Relaxed surfaces of TiIn2S5 (P-1)

Miller indices refer to the conventional cell with roughly a = 6.4 Å, b = 9.8 Å, c = 7.4 Å, alpha = 124.3°, beta = 73.3°, gamma = 109.1°. A slab's termination, or an adsorbate's site, needn't be the most stable one. Unless it was free, the lattice is the bulk crystal's, which may come from another functional.

A (001) slab (8 In, 20 S and 4 Ti atoms), relaxed in r2SCAN+rVV10 with the first 12 atoms held:
32
Lattice="6.4587 0 0 -3.2095 9.2219 0 0 0 24.9073" pbc="T T F"
S 2.292 0.052 10.829
S 2.164 3.544 10.827
S -0.995 5.659 10.876
S 5.145 2.014 10.97
S 1.93 7.178 10.971
In 3.139 9.201 11.594
In 2.351 3.586 13.313
S 3.554 1.552 13.937
S 3.56 5.609 13.937
S 0.026 7.128 14.031
S 0.076 0.021 14.08
S -0.052 3.513 14.078
S 1.336 2.074 7.906
S -1.909 7.209 7.853
S 1.07 5.723 8.028
S 0.92 9.188 8.03
In 0.105 0.041 8.146
S 4.23 3.547 8.091
Ti 3.359 1.725 9.42
In -0.023 3.757 9.361
In 3.264 5.558 9.425
Ti -0.015 7.226 9.497
Ti -0.954 5.561 15.411
Ti 5.34 1.84 15.487
In 2.226 7.23 15.482
In -0.946 9.03 15.546
S 4.47 0.018 16.816
In 2.135 3.525 16.762
S 4.569 3.599 16.877
S -2.039 7.065 16.88
S 0.904 1.491 17.001
S 0.94 5.578 17.054

A (010) slab (8 In, 20 S and 4 Ti atoms), relaxed in r2SCAN+rVV10:
32
Lattice="6.4587 0 0 2.2405 6.9477 0 0 0 30.1724" pbc="T T F"
S 4.606 0.611 7.361
In 6.598 1.546 8.514
S 2.207 2.897 8.456
S 3.754 6.423 8.527
Ti 3.492 0.741 9.304
In 2.382 4.881 9.96
S 5.12 2.382 10.28
S 6.546 5.808 10.483
S 2.265 1.149 11.681
S 3.555 4.603 12.086
In 6.373 1.768 12.335
Ti 5.33 6.173 12.661
S 6.546 3.967 13.464
S 5.103 0.223 13.701
In 2.289 5.083 14.296
S 4.451 6.315 14.86
S 3.239 2.848 15.313
In 5.401 4.08 15.877
S 6.806 1.992 16.471
S 7.603 5.196 16.708
Ti 2.361 2.99 17.511
In 5.536 0.447 17.838
S 4.135 4.561 18.087
S 3.185 1.067 18.491
S 1.145 3.355 19.689
S 2.571 6.781 19.892
In 5.308 4.282 20.213
Ti 1.958 1.474 20.868
S 3.937 2.74 21.645
In 5.311 0.67 21.658
S 5.483 6.267 21.717
S 0.844 1.604 22.811

A (011) slab (12 In, 30 S and 6 Ti atoms), relaxed in r2SCAN+rVV10 with the first 22 atoms held:
48
Lattice="6.4587 0 0 -0.969 14.1093 0 0 0 28.0517" pbc="T T F"
In 5.544 10.809 11.702
S 3.56 6.971 11.804
In 6.348 0.878 12.06
In 2.351 4.874 12.094
S 4.171 12.89 12.35
In 2.186 9.052 12.452
S -0.052 5.131 12.818
S 1.246 11.473 12.907
Ti 5.603 7.294 13.133
S 3.554 3.293 13.519
S 4.405 9.536 13.756
S 0.076 1.967 14.295
S 0.927 8.21 14.532
Ti 5.336 4.209 14.919
S 3.235 0.03 15.145
S 4.533 6.372 15.234
In 2.295 2.451 15.599
S -0.659 12.722 15.701
In 2.13 6.629 15.958
In 4.592 10.625 15.991
S 0.921 4.532 16.248
In 5.396 0.694 16.35
S 4.643 2.848 7.372
S 1.568 1.231 7.611
In 0.18 2.966 8.835
Ti 3.558 1.808 9.037
In -0.438 13.59 9.021
S 3.494 13.685 9.026
S 0.46 11.398 9.42
S 2.23 3.99 9.703
S 3.402 10.243 10.316
S 5.112 2.586 10.773
Ti 2.312 12.173 10.894
S 2.062 0.44 10.973
S 0.044 8.355 11.247
S 4.437 3.148 16.805
S 2.419 11.063 17.079
Ti 1.2 13.439 17.157
S 5.828 8.917 17.279
S 1.079 1.26 17.735
S 2.251 7.513 18.349
S 4.021 0.105 18.632
Ti 0.923 9.695 19.015
S 0.018 11.928 19.026
In 3.95 12.023 19.03
In 4.301 8.537 19.216
S 2.913 10.272 20.44
S -0.162 8.655 20.68
